Relaxed structures from a DFT study of these cases:
- tetrakis(dimethylamido)hafnium adsorbed on a full inhibitor layer of butanethiol (bound by BuSH + OH* → C4H9S* + H2O; 3.0 per nm²), less one molecule per cell, on hydroxylated monoclinic ZrO2(-111), with 4.5 bridging OH per nm²
- the reaction O-H* + Hf(NMe2)4 → O-Hf(NMe2)3* + HNMe2 (Hf(NMe2)4 = tetrakis(dimethylamido)hafnium) at a full inhibitor layer of butanethiol (bound by BuSH + OH* → C4H9S* + H2O; 3.0 per nm²), less one molecule per cell, on hydroxylated monoclinic ZrO2(-111), with 4.5 bridging OH per nm²
- the reaction [C4H9S]* + Hf(NMe2)4 → NMe2* + [C4H9S]Hf(NMe2)3 (Hf(NMe2)4 = tetrakis(dimethylamido)hafnium) at a full inhibitor layer of butanethiol (bound by BuSH + OH* → C4H9S* + H2O; 3.0 per nm²) on hydroxylated monoclinic ZrO2(-111), with 4.5 bridging OH per nm²
- the reaction O-H* + Hf(NMe2)4 → O-Hf(NMe2)3* + HNMe2 (Hf(NMe2)4 = tetrakis(dimethylamido)hafnium) at a full inhibitor layer of butanethiol (bound by BuSH + OH* → C4H9S* + H2O; 3.0 per nm²) on hydroxylated monoclinic ZrO2(-111), with 4.5 bridging OH per nm²
- tetrakis(dimethylamido)hafnium adsorbed on a full inhibitor layer of butanethiol (bound by BuSH + OH* → C4H9S* + H2O; 3.0 per nm²) on hydroxylated monoclinic ZrO2(-111), with 4.5 bridging OH per nm²
- the reaction [C4H9S]* + Hf(NMe2)4 → NMe2* + [C4H9S]Hf(NMe2)3 (Hf(NMe2)4 = tetrakis(dimethylamido)hafnium) at a full inhibitor layer of butanethiol (bound by BuSH + OH* → C4H9S* + H2O; 3.0 per nm²), less one molecule per cell, on hydroxylated monoclinic ZrO2(-111), with 4.5 bridging OH per nm²

They can include metastable forms and reference structures, such as a clean host or a free molecule. Learned potentials proposed many of the starting structures, and made any amorphous part.

A slab (C16H44O74S4Zr36), relaxed in r2SCAN+rVV10 with the first 45 atoms held:
174
Lattice="11.9703 0 0 -4.9808 11.1149 0 0 0 30" pbc="T T F"
H 0.136 2.003 6.001
H 6.455 5.707 6.001
H 0.808 9.414 6
H 7.439 2.711 6.131
H 1.79 6.416 6.131
H -3.862 10.115 6.135
O -0.314 2.757 6.399
O 6.005 6.461 6.4
O 0.357 10.167 6.4
O 7.946 3.331 6.665
O 2.297 7.037 6.664
O -3.355 10.739 6.665
O 10.665 0.424 7.316
O 5.014 4.129 7.315
O -0.636 7.834 7.316
O 4.149 0.677 7.63
O 8.146 0.699 7.563
Zr 9.684 2.355 7.648
O -1.501 4.382 7.631
O 2.496 4.404 7.561
Zr 4.033 6.059 7.648
O -3.155 8.109 7.562
O 4.819 8.087 7.63
Zr -1.617 9.764 7.648
Zr 3.741 2.632 8.046
Zr -1.91 6.337 8.046
Zr 4.411 10.042 8.046
Zr 6.226 0.108 8.101
Zr 0.575 3.813 8.1
Zr 6.894 7.518 8.101
O 1.751 2.014 8.175
O 8.07 5.719 8.178
O 2.42 9.424 8.178
Zr 0.501 0.4 8.405
Zr 6.821 4.106 8.405
Zr 1.17 7.811 8.405
O 5.89 2.14 8.743
O 0.24 5.845 8.743
O 6.559 9.55 8.743
O -0.659 2.231 9.026
O 5.661 5.936 9.027
O 0.01 9.641 9.027
O 8.57 3.07 9.241
O 2.919 6.775 9.241
O -2.731 10.48 9.241
O 3.802 3.003 9.992
O -1.86 6.719 9.979
O 4.462 10.416 9.994
O 6.683 0.19 10.333
O 1.027 3.884 10.305
O 7.346 7.598 10.306
O 0.243 0.318 10.545
O 6.565 4.012 10.542
O 0.911 7.734 10.543
Zr -0.092 5.735 10.841
Zr 6.222 9.44 10.846
Zr 5.56 2.032 10.86
O -1.403 4.168 11.047
O 4.918 7.87 11.044
O 4.255 0.467 11.065
Zr 6.051 6.029 11.135
Zr -0.273 2.331 11.168
Zr 0.396 9.747 11.195
Zr 8.627 3.542 11.264
Zr 2.964 7.247 11.265
Zr -2.683 10.97 11.266
O 9.735 1.72 11.412
O 4.104 5.433 11.423
O -1.559 9.153 11.426
Zr 8.428 0.146 11.602
Zr 2.776 3.865 11.576
Zr -2.876 7.575 11.57
O 1.797 1.877 11.888
O 8.111 5.564 11.878
O 2.463 9.262 11.895
O 1.649 5.691 12.049
O 7.304 1.988 12.12
O -4.001 9.41 12.078
O -1.107 6.649 12.409
O 4.569 2.932 12.463
O 5.217 10.307 12.458
O -0.23 2.76 13.181
O 6.129 6.524 13.155
O 0.477 10.21 13.245
O 8.961 3.653 13.447
O -2.354 11.083 13.446
O 3.304 7.32 13.463
O 8.09 0.014 13.719
O 2.472 3.775 13.675
O -3.216 7.454 13.666
Zr 1.499 1.786 14.045
Zr 7.872 5.466 14.036
Zr 2.223 9.138 14.053
O 0.254 0.184 14.34
Zr 7.744 2.057 14.327
O 0.934 7.567 14.343
Zr -3.546 9.483 14.307
Zr 4.575 3.318 14.415
O 6.582 3.892 14.36
Zr 2.061 5.737 14.352
Zr -1.081 6.993 14.358
Zr 5.252 10.675 14.411
O 0.074 5.17 14.562
Zr 5.09 7.265 14.68
O 6.491 8.887 14.744
O -1.484 8.978 14.741
O 5.798 1.486 14.762
O 9.812 1.538 14.773
Zr -1.307 3.597 14.768
Zr -0.662 11.04 14.779
O 4.171 5.332 14.92
O 3.307 1.806 15.116
O -2.345 5.503 15.125
O 4.016 9.095 15.135
O 0.451 2.729 15.729
O 6.757 6.351 15.733
H 0.999 3.383 16.2
H 7.286 6.946 16.276
S 1.005 9.777 16.369
H 7.492 0.537 16.713
S 8.756 2.905 16.666
S -2.702 10.214 16.67
H 6.325 10.784 16.814
S 2.145 5.683 16.884
H 0.208 7.109 17.02
H 7.024 4.545 17.088
H 1.249 1.226 17.17
H -0.226 5.395 17.248
H 5.642 2.166 17.363
C 2.056 10.895 17.354
H 4.438 0.89 17.489
C 0.498 6.171 17.515
C 1.231 0.245 17.639
H 9.145 5.758 17.61
C 7.803 4.078 17.693
H 4.758 8.932 17.707
H 2.86 10.268 17.741
C 6.784 10.882 17.809
H 7.258 8.807 18.038
C 5.206 1.435 18.053
H 11.193 0.55 18.323
C 8.661 5.135 18.371
C 6.292 0.462 18.494
H 7.312 3.464 18.453
H 1.709 0.329 18.62
C 6.656 9.562 18.554
H 7.036 6.496 18.742
C 5.22 9.079 18.689
H 3.766 2.84 18.872
H 9.468 4.648 18.931
H 1.069 8.45 18.942
C 0.502 6.388 19.023
H 7.04 1.003 19.088
C 4.537 2.149 19.219
H 2.415 7.354 19.166
H 5.162 8.131 19.229
H 4.608 9.806 19.232
H 0.876 10.818 19.154
C 7.832 6.003 19.314
H -0.531 6.579 19.337
H -2.799 7.714 19.347
H 0.818 5.463 19.519
C 1.383 7.547 19.474
H 7.109 9.678 19.545
H 5.265 2.726 19.798
H 4.07 1.433 19.9
H 7.322 5.359 20.039
C 8.668 7.043 20.049
H -2.535 6.56 20.659
H 8.052 7.654 20.711
C 1.318 7.775 20.977
H 0.3 8.012 21.297
H 1.964 8.601 21.285
H 1.636 6.884 21.525

A slab (C16H44O74S4Zr36), relaxed in r2SCAN+rVV10 with the first 45 atoms held:
174
Lattice="11.9703 0 0 -4.9808 11.1149 0 0 0 30" pbc="T T F"
H 0.136 2.003 6.001
H 6.455 5.707 6.001
H 0.808 9.414 6
H 7.439 2.711 6.131
H 1.79 6.416 6.131
H -3.862 10.115 6.135
O -0.314 2.757 6.399
O 6.005 6.461 6.4
O 0.357 10.167 6.4
O 7.946 3.331 6.665
O 2.297 7.037 6.664
O -3.355 10.739 6.665
O 10.665 0.424 7.316
O 5.014 4.129 7.315
O -0.636 7.834 7.316
O 4.149 0.677 7.63
O 8.146 0.699 7.563
Zr 9.684 2.355 7.648
O -1.501 4.382 7.631
O 2.496 4.404 7.561
Zr 4.033 6.059 7.648
O -3.155 8.109 7.562
O 4.819 8.087 7.63
Zr -1.617 9.764 7.648
Zr 3.741 2.632 8.046
Zr -1.91 6.337 8.046
Zr 4.411 10.042 8.046
Zr 6.226 0.108 8.101
Zr 0.575 3.813 8.1
Zr 6.894 7.518 8.101
O 1.751 2.014 8.175
O 8.07 5.719 8.178
O 2.42 9.424 8.178
Zr 0.501 0.4 8.405
Zr 6.821 4.106 8.405
Zr 1.17 7.811 8.405
O 5.89 2.14 8.743
O 0.24 5.845 8.743
O 6.559 9.55 8.743
O -0.659 2.231 9.026
O 5.661 5.936 9.027
O 0.01 9.641 9.027
O 8.57 3.07 9.241
O 2.919 6.775 9.241
O -2.731 10.48 9.241
O 3.801 3.005 9.992
O -1.859 6.724 9.978
O 4.465 10.418 9.992
O 6.683 0.193 10.331
O 1.028 3.882 10.302
O 7.349 7.601 10.307
O 0.245 0.317 10.544
O 6.565 4.013 10.54
O 0.908 7.732 10.542
Zr -0.091 5.734 10.841
Zr 6.224 9.438 10.843
Zr 5.557 2.034 10.859
O -1.406 4.167 11.035
O 4.917 7.87 11.036
O 4.254 0.467 11.059
Zr 6.048 6.031 11.137
Zr -0.272 2.331 11.165
Zr 0.396 9.746 11.196
Zr 8.627 3.546 11.26
Zr 2.961 7.244 11.265
Zr -2.682 10.972 11.265
O 9.736 1.722 11.417
O 4.105 5.43 11.423
O -1.559 9.153 11.43
Zr 8.425 0.147 11.594
Zr 2.773 3.866 11.579
Zr -2.875 7.574 11.571
O 1.797 1.877 11.886
O 8.106 5.565 11.879
O 2.466 9.262 11.884
O 1.65 5.687 12.045
O 7.303 1.991 12.122
O -4.002 9.415 12.09
O -1.123 6.625 12.41
O 5.22 10.306 12.45
O 4.566 2.927 12.463
O -0.212 2.784 13.172
O 6.125 6.537 13.157
O 0.479 10.218 13.237
O 8.966 3.654 13.441
O -2.356 11.095 13.447
O 3.313 7.32 13.456
O 8.087 0.015 13.701
O 2.472 3.774 13.683
O -3.22 7.462 13.665
Zr 1.507 1.792 14.048
Zr 7.865 5.475 14.035
Zr 2.227 9.134 14.041
Zr 7.747 2.059 14.312
O 6.583 3.894 14.338
O 0.92 7.573 14.251
Zr -3.547 9.492 14.304
O 0.256 0.183 14.352
Zr 4.579 3.325 14.412
Zr 2.065 5.744 14.364
Zr -1.08 6.999 14.356
Zr 5.251 10.671 14.395
O 0.092 5.163 14.597
Zr -1.308 3.615 14.748
Zr 5.079 7.266 14.69
O -1.494 8.978 14.745
O 5.812 1.494 14.781
O 9.79 1.523 14.791
O 6.502 8.893 14.772
Zr -0.65 11.051 14.778
O 4.172 5.328 14.919
O 3.32 1.808 15.115
O -2.346 5.515 15.119
O 4.025 9.109 15.12
O 0.375 2.654 15.726
O 6.739 6.338 15.728
H 7.259 6.923 16.289
H 0.124 2.009 16.395
S 1.043 9.786 16.351
H 7.592 0.5 16.7
S 8.819 2.985 16.658
H 0.131 7.277 16.668
S -2.578 10.292 16.657
S 2.219 6.097 16.855
H 11.541 0.228 17.104
H -0.089 5.598 17.244
H 1.808 1.426 17.309
H 8.538 5.269 17.301
C 2.151 10.85 17.331
H 7.016 4.391 17.42
C 0.516 6.504 17.354
H 4.611 1.001 17.514
H 5.898 2.195 17.46
C 8.084 4.336 17.639
C 1.633 0.433 17.732
H 2.946 10.187 17.68
C 0.165 0.171 18.03
C 5.407 1.462 18.111
H -1.482 8.016 18.339
H 7.043 10.254 18.381
C 6.424 0.399 18.504
H 9.481 0.842 18.588
H 2.197 0.395 18.668
H -0.374 2.157 18.687
C 0.393 7.058 18.761
H 0.985 7.977 18.833
H 4.05 2.905 19.006
H 7.194 0.859 19.135
C -0.407 1.13 19.07
C 8.325 4.149 19.127
H -1.635 6.416 19.054
C -1.063 7.351 19.105
H 0.955 10.745 19.115
C 4.787 2.161 19.313
H 9.405 4.117 19.318
C 10.137 0.773 19.458
H 7.929 3.181 19.452
H 0.819 6.346 19.476
H 8.021 6.236 19.552
H 6.602 5.24 19.806
H 5.55 2.671 19.908
C 7.688 5.268 19.945
H 5.101 10.87 19.853
H 0.24 1.114 19.954
H 4.287 1.443 19.968
H 9.746 1.452 20.218
C -1.237 7.987 20.476
H -0.718 8.948 20.525
H -2.29 8.165 20.706
H -0.826 7.351 21.264
C 8.029 5.173 21.425
H 9.109 5.243 21.579
H 7.697 4.219 21.844
H 7.558 5.971 22

A slab (C24H68HfN4O74S4Zr36), relaxed in r2SCAN+rVV10 with the first 45 atoms held:
211
Lattice="11.9703 0 0 -4.9808 11.1149 0 0 0 32.5" pbc="T T F"
H 0.136 2.003 6.001
H 6.455 5.707 6.001
H 0.808 9.414 6
H 7.439 2.711 6.131
H 1.79 6.416 6.131
H -3.862 10.115 6.135
O -0.314 2.757 6.399
O 6.005 6.461 6.4
O 0.357 10.167 6.4
O 7.946 3.331 6.665
O 2.297 7.037 6.664
O -3.355 10.739 6.665
O 10.665 0.424 7.316
O 5.014 4.129 7.315
O -0.636 7.834 7.316
O 4.149 0.677 7.63
O 8.146 0.699 7.563
Zr 9.684 2.355 7.648
O -1.501 4.382 7.631
O 2.496 4.404 7.561
Zr 4.033 6.059 7.648
O -3.155 8.109 7.562
O 4.819 8.087 7.63
Zr -1.617 9.764 7.648
Zr 3.741 2.632 8.046
Zr -1.91 6.337 8.046
Zr 4.411 10.042 8.046
Zr 6.226 0.108 8.101
Zr 0.575 3.813 8.1
Zr 6.894 7.518 8.101
O 1.751 2.014 8.175
O 8.07 5.719 8.178
O 2.42 9.424 8.178
Zr 0.501 0.4 8.405
Zr 6.821 4.106 8.405
Zr 1.17 7.811 8.405
O 5.89 2.14 8.743
O 0.24 5.845 8.743
O 6.559 9.55 8.743
O -0.659 2.231 9.026
O 5.661 5.936 9.027
O 0.01 9.641 9.027
O 8.57 3.07 9.241
O 2.919 6.775 9.241
O -2.731 10.48 9.241
O 3.796 3.004 9.988
O -1.858 6.72 9.978
O 4.457 10.389 9.993
O 6.679 0.192 10.323
O 1.027 3.885 10.303
O 7.34 7.599 10.325
O 0.241 0.311 10.54
O 6.562 4.022 10.546
O 0.908 7.73 10.543
Zr -0.096 5.734 10.836
Zr 6.225 9.442 10.85
Zr 5.554 2.038 10.855
O -1.4 4.163 11.042
O 4.254 0.469 11.066
O 4.928 7.861 11.105
Zr -0.272 2.326 11.161
Zr 8.63 3.515 11.229
Zr 6.032 6.045 11.198
Zr 0.398 9.75 11.186
Zr 2.957 7.251 11.28
Zr -2.684 10.971 11.265
O 9.734 1.707 11.377
O 4.096 5.439 11.429
O -1.561 9.153 11.411
Zr 8.421 0.142 11.592
Zr 2.77 3.861 11.578
Zr -2.866 7.596 11.565
O 8.139 5.551 11.838
O 1.791 1.868 11.873
O 2.457 9.271 11.876
O 7.3 1.99 12.108
O 1.64 5.692 12.059
O -4.003 9.416 12.095
O 4.566 2.947 12.445
O -1.098 6.647 12.414
O 5.221 10.32 12.445
O -0.248 2.736 13.174
O 0.444 10.17 13.236
O 6.187 6.443 13.297
O 8.976 3.607 13.394
O -2.36 11.068 13.433
O 3.245 7.344 13.473
O -3.219 7.447 13.65
O 8.075 0.025 13.683
O 2.412 3.742 13.653
Zr 7.932 5.409 13.894
Zr 1.499 1.767 14.034
Zr 2.196 9.144 14.038
O 0.239 0.167 14.334
Zr 7.739 2.053 14.318
Zr 2.058 5.738 14.324
Zr -3.57 9.479 14.327
Zr 4.568 3.324 14.398
O 6.612 3.916 14.398
Zr -1.081 7.005 14.361
O 0.904 7.583 14.384
Zr 5.245 10.667 14.397
O 5.784 1.488 14.705
O 0.087 5.173 14.67
O 4.11 5.295 14.742
O 9.779 1.505 14.821
Zr -1.298 3.584 14.76
O 6.509 8.859 14.796
O -1.538 8.964 14.808
Zr -0.683 11.036 14.777
Zr 5.017 7.283 14.868
O -2.34 5.481 15.037
O 3.31 1.806 15.078
O 3.986 9.145 15.097
O 0.424 2.683 15.713
H 0.953 3.301 16.238
H 7.596 5.211 16.428
S 1.094 9.872 16.385
S 8.757 3.077 16.609
H 5.206 4.212 16.595
S -2.595 10.455 16.65
H 6.556 1.071 16.726
O 5.445 6.788 16.694
H 8.028 0.112 16.816
S 2.414 5.874 16.863
C 6.986 0.163 17.139
H 8.597 7.334 17.093
H 2.02 1.646 17.217
H 3.912 3.096 17.174
C 8.051 4.624 17.236
H 0.041 6.082 17.157
H 4.212 9.368 17.243
H 5.553 10.543 17.348
C 4.887 3.557 17.418
H -1.915 5.362 17.437
H 0.576 0.693 17.508
H 5.623 2.741 17.506
C 1.662 0.704 17.633
C 0.898 6.12 17.836
H 6.406 8.432 17.756
H 7.216 4.383 17.895
C 4.951 9.803 17.909
C 9.102 5.441 17.964
C 8.71 6.905 18.1
H 0.932 7.121 18.263
H 0.417 4.119 18.486
H -1.267 7.676 18.512
N 5.797 8.766 18.501
N 4.824 4.352 18.612
H 7.724 6.949 18.573
C 6.899 0.232 18.658
Hf 4.837 6.41 18.673
H 2.654 8.576 18.665
H 4.451 10.349 18.705
H 4.863 0.837 18.765
H 0.096 10.225 18.848
H 7.294 1.215 18.949
H 9.254 4.99 18.946
C 0.789 5.054 18.928
C -2.283 7.748 18.905
H -2.558 8.799 18.857
C 2.057 0.607 19.102
H 7.154 10.245 19.13
H 2.57 10.609 19.116
C 5.494 0.059 19.202
H 3.089 0.933 19.215
H 1.796 4.845 19.303
H -2.935 10.683 19.439
C 6.628 9.384 19.536
H 3.585 3.013 19.682
H -1.113 5.638 19.744
C 2.617 8.273 19.715
H 0.119 1.208 19.835
H 1.29 2.502 19.756
C 4.563 3.513 19.758
H 7.115 4.419 19.822
H 5.322 2.726 19.862
N 3.34 7.052 19.937
H 7.346 8.667 19.921
C 1.174 1.447 20.015
H -2.263 7.441 19.954
H 1.551 8.193 19.984
C -0.101 5.464 20.096
N 6.134 6.219 20.318
H 3.023 9.095 20.332
H 5.995 9.724 20.356
H 0.244 6.429 20.48
C 7.079 5.164 20.614
C 5.439 0.106 20.721
H 4.571 4.1 20.675
H 8.098 5.558 20.768
H -0.588 3.504 20.881
H 4.414 0.016 21.086
H 5.853 1.038 21.115
C -0.139 4.441 21.22
H 1.035 10.399 21.153
C 3.08 6.567 21.277
H 2.032 6.273 21.405
H 5.378 7.893 21.356
C 1.513 1.232 21.483
H 6.812 4.641 21.548
H 3.703 5.707 21.516
C 6.087 7.078 21.486
H 0.865 4.212 21.586
H 2.539 1.544 21.696
H 7.072 7.514 21.721
H 1.429 0.175 21.75
H 3.283 7.343 22.032
H 0.85 1.797 22.139
H -0.729 4.806 22.063
H 5.785 6.51 22.381

A slab (C22H61HfN3O74S4Zr36), relaxed in r2SCAN+rVV10 with the first 45 atoms held:
201
Lattice="11.9703 0 0 -4.9808 11.1149 0 0 0 32.5" pbc="T T F"
H 0.136 2.003 6.001
H 6.455 5.707 6.001
H 0.808 9.414 6
H 7.439 2.711 6.131
H 1.79 6.416 6.131
H -3.862 10.115 6.135
O -0.314 2.757 6.399
O 6.005 6.461 6.4
O 0.357 10.167 6.4
O 7.946 3.331 6.665
O 2.297 7.037 6.664
O -3.355 10.739 6.665
O 10.665 0.424 7.316
O 5.014 4.129 7.315
O -0.636 7.834 7.316
O 4.149 0.677 7.63
O 8.146 0.699 7.563
Zr 9.684 2.355 7.648
O -1.501 4.382 7.631
O 2.496 4.404 7.561
Zr 4.033 6.059 7.648
O -3.155 8.109 7.562
O 4.819 8.087 7.63
Zr -1.617 9.764 7.648
Zr 3.741 2.632 8.046
Zr -1.91 6.337 8.046
Zr 4.411 10.042 8.046
Zr 6.226 0.108 8.101
Zr 0.575 3.813 8.1
Zr 6.894 7.518 8.101
O 1.751 2.014 8.175
O 8.07 5.719 8.178
O 2.42 9.424 8.178
Zr 0.501 0.4 8.405
Zr 6.821 4.106 8.405
Zr 1.17 7.811 8.405
O 5.89 2.14 8.743
O 0.24 5.845 8.743
O 6.559 9.55 8.743
O -0.659 2.231 9.026
O 5.661 5.936 9.027
O 0.01 9.641 9.027
O 8.57 3.07 9.241
O 2.919 6.775 9.241
O -2.731 10.48 9.241
O 3.801 3.003 9.989
O -1.858 6.717 9.979
O 4.453 10.385 9.995
O 6.681 0.192 10.325
O 1.028 3.888 10.304
O 7.338 7.593 10.323
O 0.238 0.31 10.538
O 6.564 4.02 10.547
O 0.912 7.731 10.541
Zr -0.095 5.734 10.836
Zr 5.557 2.037 10.861
Zr 6.223 9.442 10.85
O -1.399 4.164 11.049
O 4.256 0.469 11.069
O 4.929 7.861 11.116
Zr -0.273 2.325 11.158
Zr 8.629 3.511 11.232
Zr 6.037 6.042 11.2
Zr 0.399 9.75 11.186
Zr 2.959 7.252 11.277
Zr -2.684 10.967 11.261
O 9.729 1.706 11.369
O 4.096 5.441 11.427
O -1.558 9.152 11.403
Zr 8.419 0.145 11.599
Zr 2.776 3.861 11.57
Zr -2.865 7.595 11.564
O 8.145 5.546 11.841
O 1.793 1.866 11.861
O 2.456 9.267 11.884
O 7.296 1.991 12.119
O 1.646 5.697 12.062
O -4.001 9.412 12.079
O -1.089 6.661 12.409
O 5.222 10.332 12.449
O 4.574 2.949 12.454
O -0.263 2.704 13.17
O 0.453 10.178 13.237
O 6.184 6.421 13.293
O 8.968 3.6 13.404
O -2.368 11.06 13.428
O 3.252 7.349 13.492
O 2.417 3.735 13.637
O 8.076 0.033 13.69
O -3.219 7.436 13.65
Zr 7.933 5.402 13.898
Zr 1.497 1.755 14.013
Zr 2.189 9.149 14.05
Zr 7.73 2.056 14.348
Zr 2.046 5.712 14.319
Zr -3.566 9.465 14.327
O 0.245 0.158 14.371
Zr 4.557 3.324 14.411
O 6.606 3.919 14.429
Zr -1.075 6.993 14.358
O 0.928 7.556 14.432
Zr 5.243 10.676 14.401
O 0.074 5.153 14.598
O 5.782 1.489 14.744
O 6.488 8.847 14.733
Zr -1.302 3.574 14.766
O 4.103 5.298 14.774
Zr 4.999 7.326 14.832
O -1.5 8.961 14.756
Zr -0.688 11.032 14.778
O 9.772 1.512 14.853
O -2.338 5.478 15.044
O 3.296 1.796 15.075
O 3.972 9.176 15.129
O 0.455 2.7 15.679
H 1.066 3.293 16.152
S 1.071 9.853 16.377
H 7.605 5.265 16.527
S -2.634 10.322 16.621
S 8.76 3.119 16.652
H 5.389 3.874 16.742
O 5.226 6.903 16.711
H 3.144 11.019 16.714
H 6.729 0.992 16.802
H 0.827 1.065 16.857
S 2.285 5.302 16.865
H -3.092 7.395 17.043
C 7.118 0.027 17.122
H 4.21 2.631 17.31
H 0.032 4.591 17.29
C 8.09 4.679 17.322
C 1.358 0.417 17.549
H -1.848 5.343 17.491
C 5.071 3.259 17.601
H 5.919 2.591 17.811
C 0.775 5.138 17.875
H 6.749 10.137 17.948
H 7.292 4.436 18.025
C 9.174 5.497 18.007
H 2.059 1.041 18.112
H 0.363 6.128 18.066
C -3.091 6.989 18.064
H 10.799 1.279 18.314
H 1.855 7.87 18.347
H 7.868 7.142 18.445
Hf 4.583 6.133 18.459
H -1.075 7.716 18.457
C -4.625 10.883 18.492
C 2.193 11.095 18.641
N 4.768 4.122 18.71
H 5.178 0.734 18.932
H 1.443 3.401 18.937
C -2.071 7.74 18.91
H 7.72 0.878 18.958
H 9.313 5.107 19.019
H -2.338 8.791 19.018
H 2.796 10.24 18.96
C 11.424 0.839 19.101
H 0.327 10.115 19.074
C 1.068 4.404 19.175
H -4.103 10.335 19.283
C 0.834 11.051 19.329
C 1.963 7.686 19.418
H 0.091 1.652 19.461
H -0.927 3.71 19.618
H 5.634 8.586 19.566
H 3.594 2.694 19.74
H 1.882 4.921 19.69
N 3.176 6.967 19.725
N 6.082 6.546 19.802
H 1.07 7.146 19.773
C 4.441 3.38 19.903
H -1.995 7.301 19.91
H 1.945 8.656 19.932
H 4.887 10.678 19.924
C -0.139 4.299 20.101
C 10.554 0.347 20.248
C 6.214 7.926 20.217
H 7.26 8.265 20.179
H 5.287 2.772 20.253
H 6.845 4.656 20.289
H -0.558 5.299 20.26
C 6.886 5.689 20.637
H 7.94 6.008 20.646
H 9.953 1.16 20.662
H 4.163 4.059 20.714
C 5.936 0.071 20.84
H 6.446 0.997 21.116
H 6.184 11.052 21.056
C 3.279 6.831 21.166
H 5.859 8.086 21.248
H 4.957 0.071 21.323
H 0.647 2.68 21.32
H 1.534 10.361 21.264
C 0.227 3.682 21.444
H 4.205 6.333 21.454
H 2.435 6.246 21.571
H 6.551 5.707 21.689
H 3.248 7.811 21.666
H 0.978 4.289 21.957
H -0.642 3.598 22.099

A slab (C16H44O74S4Zr36), relaxed in r2SCAN+rVV10 with the first 45 atoms held:
174
Lattice="11.9703 0 0 -4.9808 11.1149 0 0 0 30" pbc="T T F"
H 0.136 2.003 6.001
H 6.455 5.707 6.001
H 0.808 9.414 6
H 7.439 2.711 6.131
H 1.79 6.416 6.131
H -3.862 10.115 6.135
O -0.314 2.757 6.399
O 6.005 6.461 6.4
O 0.357 10.167 6.4
O 7.946 3.331 6.665
O 2.297 7.037 6.664
O -3.355 10.739 6.665
O 10.665 0.424 7.316
O 5.014 4.129 7.315
O -0.636 7.834 7.316
O 4.149 0.677 7.63
O 8.146 0.699 7.563
Zr 9.684 2.355 7.648
O -1.501 4.382 7.631
O 2.496 4.404 7.561
Zr 4.033 6.059 7.648
O -3.155 8.109 7.562
O 4.819 8.087 7.63
Zr -1.617 9.764 7.648
Zr 3.741 2.632 8.046
Zr -1.91 6.337 8.046
Zr 4.411 10.042 8.046
Zr 6.226 0.108 8.101
Zr 0.575 3.813 8.1
Zr 6.894 7.518 8.101
O 1.751 2.014 8.175
O 8.07 5.719 8.178
O 2.42 9.424 8.178
Zr 0.501 0.4 8.405
Zr 6.821 4.106 8.405
Zr 1.17 7.811 8.405
O 5.89 2.14 8.743
O 0.24 5.845 8.743
O 6.559 9.55 8.743
O -0.659 2.231 9.026
O 5.661 5.936 9.027
O 0.01 9.641 9.027
O 8.57 3.07 9.241
O 2.919 6.775 9.241
O -2.731 10.48 9.241
O 3.803 3.005 9.992
O -1.859 6.722 9.978
O 4.46 10.417 9.991
O 6.683 0.192 10.33
O 1.027 3.882 10.306
O 7.346 7.594 10.303
O 0.243 0.319 10.543
O 6.567 4.013 10.541
O 0.911 7.734 10.54
Zr -0.093 5.736 10.843
Zr 6.222 9.438 10.843
Zr 5.558 2.033 10.86
O -1.402 4.167 11.049
O 4.917 7.869 11.041
O 4.253 0.468 11.06
Zr 6.051 6.028 11.136
Zr -0.272 2.33 11.171
Zr 0.395 9.747 11.187
Zr 8.628 3.544 11.264
Zr 2.963 7.246 11.263
Zr -2.685 10.97 11.265
O 9.734 1.721 11.411
O 4.103 5.432 11.422
O -1.556 9.154 11.43
Zr 8.426 0.149 11.597
Zr 2.775 3.864 11.577
Zr -2.875 7.576 11.569
O 1.799 1.875 11.889
O 8.112 5.565 11.882
O 2.459 9.262 11.892
O 1.65 5.691 12.047
O 7.304 1.991 12.124
O -4.003 9.408 12.067
O -1.112 6.646 12.409
O 5.211 10.307 12.449
O 4.57 2.932 12.462
O -0.229 2.749 13.186
O 6.125 6.52 13.154
O 0.483 10.236 13.233
O 8.968 3.652 13.447
O -2.355 11.079 13.447
O 3.309 7.322 13.458
O 8.09 0.017 13.71
O 2.472 3.775 13.676
O -3.208 7.462 13.669
Zr 1.502 1.779 14.05
Zr 7.871 5.471 14.038
Zr 2.225 9.139 14.046
O 0.246 0.179 14.326
Zr 7.753 2.064 14.324
Zr 2.06 5.741 14.348
O 0.928 7.576 14.288
Zr -3.546 9.481 14.313
Zr 4.578 3.324 14.413
O 6.584 3.896 14.353
Zr -1.082 7.004 14.362
Zr 5.247 10.672 14.397
O 0.076 5.171 14.555
Zr 5.084 7.268 14.68
O 6.476 8.889 14.723
O 5.81 1.492 14.768
O 9.799 1.527 14.796
Zr -1.299 3.601 14.77
O -1.474 8.998 14.77
Zr -0.646 11.045 14.752
O 4.156 5.332 14.935
O 3.322 1.804 15.106
O -2.341 5.508 15.122
O 4.008 9.1 15.139
O 0.453 2.701 15.728
O 6.744 6.358 15.723
H 0.99 3.291 16.281
H 7.264 6.941 16.288
S 0.997 9.795 16.367
H 7.517 0.543 16.617
S 8.807 2.984 16.67
H 0.1 7.194 16.662
S -2.863 10.185 16.691
H 0.238 0.598 16.858
S 2.088 5.865 16.883
H -0.282 5.537 17.21
H 8.505 5.273 17.272
C 0.401 6.383 17.345
C 2.131 10.891 17.281
H 6.98 4.397 17.351
H 6.455 9.364 17.436
H 5.818 2.218 17.467
H 4.585 0.966 17.556
C 8.04 4.345 17.609
H 2.958 10.253 17.591
C -4.212 11.065 17.558
C 5.381 1.459 18.128
H 10.025 0.174 18.158
C 6.815 10.06 18.206
H 1.224 0.595 18.314
H -1.502 8.032 18.295
C 6.458 0.443 18.481
C 0.285 6.93 18.756
H 4.38 8.924 18.849
H 0.944 7.799 18.854
H 7.373 9.451 18.927
C 5.618 10.709 18.893
H 7.255 0.944 19.045
H -1.792 6.438 18.977
H 4.002 2.849 19.071
C 8.223 4.194 19.11
C -1.155 7.327 19.06
H 1.058 10.788 19.14
H 9.293 4.175 19.348
C 4.766 2.121 19.353
H 7.817 3.233 19.444
H 0.636 6.179 19.473
H 7.896 6.291 19.463
H 10.951 0.322 19.632
C 4.725 9.675 19.566
H 6.464 5.301 19.664
H 5.524 2.645 19.942
C 7.541 5.333 19.863
H 4.298 1.377 20.003
H 3.843 10.132 20.018
C -1.325 7.954 20.437
H 5.268 9.146 20.353
H -0.742 8.875 20.517
H -2.37 8.204 20.635
H -0.988 7.278 21.227
C 7.797 5.28 21.362
H 8.866 5.35 21.577
H 7.434 4.342 21.79
H 7.299 6.098 21.884
